Relaxed structures from a DFT study of gaseous GeH2(NHMe2); name: (dimethylamine)dihydridogermanium

They can include metastable forms and fragments. An ion may have rearranged or come apart. Learned potentials proposed many of the starting structures.

The neutral form of GeH2(NHMe2) (2 C, 1 Ge, 9 H and 1 N atoms, singlet), relaxed in ωB97X-D3(BJ):
13
pbc="F F F"
Ge -1.693 0.84 0.794
H -1.541 -0.011 2.137
H -2.62 -0.261 0.101
C 0.074 -0.086 -1.421
N -0.015 -0.24 0.037
C 1.212 0.178 0.728
H 0.939 -0.63 -1.836
H -0.853 -0.458 -1.878
H 0.171 0.985 -1.653
H -0.219 -1.208 0.264
H 1.099 -0.006 1.805
H 1.35 1.258 0.572
H 2.097 -0.361 0.349

The cation of GeH2(NHMe2) (2 C, 1 Ge, 9 H and 1 N atoms, charge +1, doublet), relaxed in ωB97X-D3(BJ):
13
pbc="F F F"
Ge 1.374 -0.049 -1.385
H 2.549 -0.837 -0.784
H 1.438 1.482 -1.279
C -1.378 0.19 -0.54
N -0.1 -0.451 -0.106
C 0.284 -0.056 1.283
H -1.645 -0.167 -1.544
H -1.236 1.279 -0.561
H -2.178 -0.062 0.169
H -0.238 -1.462 -0.116
H 0.462 1.028 1.306
H 1.199 -0.588 1.578
H -0.53 -0.308 1.977

The anion of GeH2(NHMe2) (2 C, 1 Ge, 9 H and 1 N atoms, charge -1, doublet), relaxed in ωB97X-D3(BJ):
13
pbc="F F F"
Ge -2.852 1.191 0.923
H -1.711 0.6 1.909
H -2.628 -0.017 -0.134
C 0.352 -0.498 -1.378
N 0.39 -0.738 0.054
C 1.302 0.166 0.734
H 1.326 -0.761 -1.831
H -0.422 -1.13 -1.838
H 0.123 0.557 -1.641
H -0.546 -0.577 0.425
H 1.227 0.019 1.822
H 1.095 1.238 0.526
H 2.343 -0.048 0.428

The neutral form of GeH(NHMe2) (2 C, 1 Ge, 8 H and 1 N atoms, doublet), relaxed in ωB97X-D3(BJ):
12
pbc="F F F"
Ge 1.134 0.649 -1.842
H 1.646 -0.859 -2.023
C -0.691 -1.022 -0.112
N 0.361 -0.009 0.058
C -0.098 1.146 0.84
H -1.496 -0.587 -0.706
H -0.281 -1.872 -0.655
H -1.089 -1.35 0.855
H 1.159 -0.433 0.519
H -0.882 1.655 0.276
H 0.731 1.84 0.976
H -0.493 0.841 1.815

The cation of GeH(NHMe2) (2 C, 1 Ge, 8 H and 1 N atoms, charge +1, singlet), relaxed in ωB97X-D3(BJ):
12
pbc="F F F"
Ge -0.555 1.88 1.045
H -1.853 1.345 0.321
C 0.387 0.265 -1.222
N 0.432 0.26 0.265
C -0.132 -0.99 0.843
H 0.977 -0.565 -1.615
H 0.797 1.203 -1.601
H -0.65 0.16 -1.54
H 1.407 0.329 0.552
H 0.448 -1.851 0.507
H -0.094 -0.943 1.934
H -1.165 -1.094 0.513

The anion of GeH(NHMe2) (2 C, 1 Ge, 8 H and 1 N atoms, charge -1, triplet), relaxed in ωB97X-D3(BJ):
12
pbc="F F F"
Ge 2.686 -0.216 -1.914
H 1.274 0.341 -2.51
C -0.779 -1.137 0.224
N -0.689 0.26 -0.17
C -0.103 1.073 0.883
H -1.491 -1.242 1.052
H -1.143 -1.733 -0.616
H 0.189 -1.556 0.543
H -0.078 0.316 -0.984
H -0.777 1.098 1.749
H 0.032 2.096 0.525
H 0.879 0.7 1.217
